Relaxed structures: P63/mmc Lu(0001) on Pnma TiSi(110)

11 cells of Lu(0001) on 3 of TiSi(110), with [5-4-10] along [1-11]; the film is strained by −1.4% and −3.2% in the plane and +1.5% along its normal. The learned potential PET-MAD placed the film on the substrate, for up to three pairs of terminations. DFT then relaxed up to 6 Å on each side of the interface, with the rest of the substrate held and the rest of the film rigid, and the same atoms of each slab alone.

The interface (Lu55Si48Ti48), relaxed in r2SCAN+rVV10:
151
Lattice="4.9881 7.4433 0 -9.9762 7.4433 0 0 0 38.4" pbc="T T F"
Si -8.141 8.054 6.707
Si -3.152 8.054 6.707
Si 1.836 8.054 6.707
Ti -5.627 7.457 7.324
Ti -0.639 7.457 7.324
Ti 4.349 7.457 7.324
Ti 0.602 2.746 7.825
Ti -4.386 10.189 7.825
Ti 0.602 10.189 7.825
Si -1.855 2.145 7.908
Si -6.843 9.588 7.908
Si -1.855 9.588 7.908
Si -4.355 5.261 8.178
Si 0.633 5.261 8.178
Si -4.355 12.705 8.178
Ti -1.896 4.509 8.836
Ti -6.884 11.953 8.836
Ti -1.896 11.953 8.836
Ti -8.123 7.362 9.235
Ti -3.135 7.362 9.235
Ti 1.853 7.362 9.235
Si -5.708 6.593 9.655
Si -0.72 6.593 9.655
Si 4.268 6.593 9.655
Si -3.172 2.371 9.959
Si -8.161 9.814 9.959
Si -3.172 9.814 9.959
Ti -0.628 1.622 10.333
Ti -5.616 9.065 10.333
Ti -0.628 9.065 10.333
Ti -4.343 4.509 10.774
Ti 0.645 4.509 10.774
Ti -4.343 11.952 10.774
Si -1.756 3.751 11.241
Si -6.744 11.195 11.241
Si -1.756 11.195 11.241
Si -9.251 6.955 11.507
Si -4.263 6.955 11.507
Si 0.725 6.955 11.507
Ti -6.847 6.202 11.928
Ti -1.859 6.202 11.928
Ti 3.129 6.202 11.928
Ti -8.121 9.07 12.379
Ti -3.133 9.07 12.379
Ti 1.855 9.07 12.379
Si -0.722 0.879 12.796
Si -5.71 8.322 12.796
Si -0.722 8.322 12.796
Si -3.216 4.101 13.075
Si 1.772 4.101 13.075
Si -3.216 11.544 13.075
Ti -0.639 3.353 13.493
Ti -5.627 10.796 13.493
Ti -0.639 10.796 13.493
Ti -4.35 13.675 13.948
Ti -4.355 6.237 13.961
Ti 0.64 6.224 13.958
Si -6.758 5.485 14.378
Si -1.781 5.478 14.36
Si 3.23 5.484 14.374
Si 0.732 1.247 14.676
Si -4.261 8.708 14.659
Si 0.725 8.686 14.652
Ti -1.855 7.921 15.119
Ti -6.814 7.96 15.135
Ti 3.15 7.962 15.079
Ti -3.12 3.377 15.541
Ti 1.883 3.387 15.544
Ti -3.15 10.85 15.599
Si -0.698 2.638 15.944
Si -0.717 10.063 15.921
Si -5.657 10.077 15.993
Si -3.217 5.849 16.218
Si 1.812 5.887 16.207
Si -3.18 13.382 16.187
Ti -0.6 5.112 16.547
Ti -5.64 5.097 16.645
Ti -5.604 12.546 16.637
Ti -4.346 7.949 17.099
Ti 0.6 7.927 17.116
Ti -9.327 8.002 17.214
Si 3.112 7.383 17.631
Si -1.813 7.119 17.681
Si 0.659 3.058 17.84
Si 0.676 10.337 17.817
Si -6.772 7.194 17.855
Ti -1.929 9.61 18.086
Ti -6.945 9.735 18.108
Ti -1.871 2.475 18.179
Si -4.409 10.328 18.166
Ti -3.077 12.438 18.432
Ti -3.214 5.035 18.588
Ti 1.963 5.149 18.55
Si -5.267 13.651 18.912
Si -0.628 4.744 19.081
Si -0.766 11.678 19.093
Lu -5.192 8.462 20.25
Lu 0.381 9.346 20.445
Lu -2.073 7.16 20.541
Lu 1.062 2.645 20.571
Lu -5.913 11.678 20.6
Lu -8.139 6.864 20.73
Lu 3.392 7.87 20.66
Lu -2.663 10.691 20.914
Lu -2.049 3.812 21.213
Lu -4.966 5.44 21.349
Lu 0.916 5.757 21.291
Lu -6.782 10.026 23.413
Lu -3.653 8.668 23.451
Lu 0.409 0.664 23.557
Lu -0.458 7.395 23.616
Lu -4.027 12.109 23.622
Lu 2.21 9.308 23.657
Lu -0.837 10.753 23.688
Lu 0.059 3.955 23.771
Lu 2.856 5.969 23.762
Lu -6.409 6.753 23.765
Lu -3.08 5.386 23.866
Lu 1.222 2.414 26.403
Lu -1.953 3.767 26.403
Lu -5.127 5.12 26.403
Lu 0.768 5.797 26.403
Lu -8.301 6.473 26.403
Lu -2.406 7.15 26.403
Lu 3.489 7.827 26.403
Lu -5.58 8.504 26.403
Lu 0.315 9.18 26.403
Lu -2.86 10.534 26.403
Lu -6.034 11.887 26.403
Lu 0.01 3.968 29.161
Lu -3.165 5.321 29.161
Lu 2.73 5.998 29.161
Lu -6.339 6.674 29.161
Lu -0.444 7.351 29.161
Lu -9.513 8.028 29.161
Lu -3.618 8.704 29.161
Lu 2.277 9.381 29.161
Lu -6.792 10.058 29.161
Lu -0.897 10.734 29.161
Lu -4.072 12.088 29.161
Lu 1.21 2.407 31.829
Lu -1.964 3.761 31.829
Lu -5.138 5.114 31.829
Lu 0.757 5.791 31.829
Lu -8.312 6.467 31.829
Lu -2.417 7.144 31.829
Lu 3.478 7.821 31.829
Lu -5.592 8.497 31.829
Lu 0.303 9.174 31.829
Lu -2.871 10.527 31.829
Lu -6.045 11.88 31.829

The strained slab of P63/mmc Lu(0001) alone (Lu55), relaxed in r2SCAN+rVV10:
55
Lattice="4.9881 7.4433 0 -9.9762 7.4433 0 0 0 24" pbc="T T F"
Lu 1.252 2.469 6.463
Lu -1.922 3.822 6.463
Lu -5.096 5.176 6.463
Lu 0.799 5.852 6.463
Lu -8.271 6.529 6.463
Lu -2.376 7.206 6.463
Lu 3.519 7.882 6.463
Lu -5.55 8.559 6.463
Lu 0.345 9.236 6.463
Lu -2.829 10.589 6.463
Lu -6.003 11.943 6.463
Lu 0.037 4.019 9.221
Lu -3.137 5.372 9.221
Lu 2.758 6.048 9.221
Lu -6.311 6.725 9.221
Lu -0.416 7.402 9.221
Lu -9.486 8.078 9.221
Lu -3.591 8.755 9.221
Lu 2.304 9.432 9.221
Lu -6.765 10.108 9.221
Lu -0.87 10.785 9.221
Lu -4.044 12.138 9.221
Lu 1.249 2.45 12.004
Lu -1.926 3.804 12.004
Lu -5.1 5.157 12.004
Lu 0.795 5.834 12.004
Lu -8.274 6.51 12.004
Lu -2.379 7.187 12.004
Lu 3.516 7.864 12.004
Lu -5.553 8.54 12.004
Lu 0.342 9.217 12.004
Lu -2.833 10.57 12.004
Lu -6.007 11.924 12.004
Lu 0.037 4.005 14.762
Lu -3.138 5.358 14.762
Lu 2.757 6.035 14.762
Lu -6.312 6.711 14.762
Lu -0.417 7.388 14.762
Lu -9.486 8.065 14.762
Lu -3.591 8.741 14.762
Lu 2.304 9.418 14.762
Lu -6.765 10.095 14.762
Lu -0.87 10.771 14.762
Lu -4.045 12.125 14.762
Lu 1.237 2.444 17.43
Lu -1.937 3.797 17.43
Lu -5.111 5.151 17.43
Lu 0.784 5.828 17.43
Lu -8.285 6.504 17.43
Lu -2.39 7.181 17.43
Lu 3.505 7.857 17.43
Lu -5.565 8.534 17.43
Lu 0.33 9.211 17.43
Lu -2.844 10.564 17.43
Lu -6.018 11.917 17.43

The interface (Lu55Si48Ti48), relaxed in r2SCAN+rVV10:
151
Lattice="4.9881 7.4433 0 -9.9762 7.4433 0 0 0 38.4" pbc="T T F"
Ti -3.042 5.649 6.908
Ti 1.946 5.649 6.908
Ti -3.042 13.092 6.908
Si -5.536 4.837 6.979
Si -0.548 4.837 6.979
Si -5.536 12.28 6.979
Si -8.194 8.117 7.204
Si -3.206 8.117 7.204
Si 1.782 8.117 7.204
Ti -5.611 7.326 7.858
Ti -0.623 7.326 7.858
Ti 4.365 7.326 7.858
Ti 0.637 2.788 8.284
Ti -4.351 10.232 8.284
Ti 0.637 10.232 8.284
Si -1.806 2.088 8.454
Si -6.794 9.532 8.454
Si -1.806 9.532 8.454
Si -4.306 5.229 8.967
Si 0.682 5.229 8.967
Si -4.306 12.672 8.967
Ti -1.872 4.489 9.341
Ti -6.86 11.932 9.341
Ti -1.872 11.932 9.341
Ti -8.126 7.371 9.786
Ti -3.138 7.371 9.786
Ti 1.85 7.371 9.786
Si -5.734 6.614 10.249
Si -0.746 6.614 10.249
Si 4.242 6.614 10.249
Si -8.173 9.805 10.483
Si -3.185 9.805 10.483
Si 1.804 9.805 10.483
Ti -0.634 1.622 10.887
Ti -5.622 9.065 10.887
Ti -0.634 9.065 10.887
Ti -4.353 4.475 11.394
Ti 0.636 4.475 11.394
Ti -4.353 11.918 11.394
Si -1.774 3.738 11.79
Si -6.762 11.181 11.79
Si -1.774 11.181 11.79
Si -9.254 6.939 12.06
Si -4.266 6.939 12.06
Si 0.722 6.939 12.06
Ti -6.843 6.191 12.478
Ti -1.855 6.191 12.478
Ti 3.133 6.191 12.478
Ti -8.121 9.07 12.948
Ti -3.133 9.07 12.948
Ti 1.855 9.07 12.948
Si -0.709 0.866 13.373
Si -5.708 8.317 13.356
Si -0.716 8.307 13.373
Si -3.215 11.549 13.64
Si -3.217 4.092 13.652
Si 1.775 4.089 13.669
Ti -0.635 3.334 14.041
Ti -5.625 10.799 14.04
Ti -0.645 10.785 14.043
Ti -4.352 6.224 14.545
Ti 0.629 6.216 14.556
Ti -4.353 13.661 14.561
Si -6.793 5.487 14.944
Si -1.782 5.45 14.952
Si 3.194 5.481 14.953
Si 0.76 1.238 15.222
Si -4.253 8.699 15.18
Si 0.739 8.673 15.216
Ti -6.814 7.937 15.667
Ti -1.852 7.888 15.695
Ti 3.162 7.932 15.69
Ti -3.116 3.351 16.096
Ti -3.1 10.817 16.069
Ti 1.875 3.394 16.173
Si -0.63 2.624 16.486
Si -5.654 10.091 16.476
Si -0.689 10.054 16.475
Si -3.219 5.774 16.9
Si 1.803 5.866 16.916
Si -3.178 13.223 16.987
Ti -5.648 5.06 17.122
Ti -5.63 12.559 17.145
Ti -0.611 5.029 17.158
Ti -4.27 8.052 17.592
Ti -9.243 8.02 17.678
Ti 0.619 8.04 17.68
Si -6.596 7.173 18.17
Si -1.715 6.978 18.271
Si 3.33 7.211 18.324
Ti -2.043 2.279 18.439
Si -4.277 10.628 18.406
Ti -1.986 9.437 18.478
Si 0.464 10.581 18.539
Ti -6.871 9.704 18.595
Si 0.546 3.092 18.668
Lu -4.064 5.701 19.814
Lu 1.498 5.681 19.802
Lu -5.204 12.473 20.35
Lu -1.815 11.274 20.525
Lu -0.385 0.967 20.643
Lu -1.276 4.173 20.674
Lu -4.539 9.123 20.735
Lu 1.329 9.132 20.733
Lu -7.264 7.148 20.795
Lu -1.468 7.659 20.907
Lu -7.743 10.316 21.169
Lu 3.533 6.456 23.242
Lu -4.912 3.791 23.279
Lu -3.219 12.595 23.293
Lu 0.82 4.525 23.361
Lu -2.337 5.822 23.433
Lu -5.367 7.156 23.408
Lu -1.783 2.405 23.481
Lu -2.629 9.286 23.488
Lu 0.46 7.824 23.573
Lu -8.614 8.479 23.559
Lu -5.841 10.557 23.569
Lu -0.603 0.863 26.167
Lu -1.056 4.247 26.167
Lu -4.23 5.6 26.167
Lu 1.665 6.277 26.167
Lu -7.404 6.953 26.167
Lu -1.51 7.63 26.167
Lu -4.684 8.983 26.167
Lu 1.211 9.66 26.167
Lu -7.858 10.337 26.167
Lu -1.963 11.013 26.167
Lu -5.137 12.367 26.167
Lu -1.815 2.417 28.925
Lu -4.989 3.771 28.925
Lu 0.906 4.447 28.925
Lu -2.268 5.801 28.925
Lu 3.627 6.478 28.925
Lu -5.442 7.154 28.925
Lu 0.453 7.831 28.925
Lu -8.617 8.508 28.925
Lu -2.722 9.184 28.925
Lu -5.896 10.538 28.925
Lu -3.175 12.568 28.925
Lu -0.614 0.857 31.593
Lu -1.067 4.24 31.593
Lu -4.242 5.594 31.593
Lu 1.653 6.27 31.593
Lu -7.416 6.947 31.593
Lu -1.521 7.624 31.593
Lu -4.695 8.977 31.593
Lu 1.2 9.654 31.593
Lu -7.869 10.33 31.593
Lu -1.974 11.007 31.593
Lu -5.149 12.36 31.593
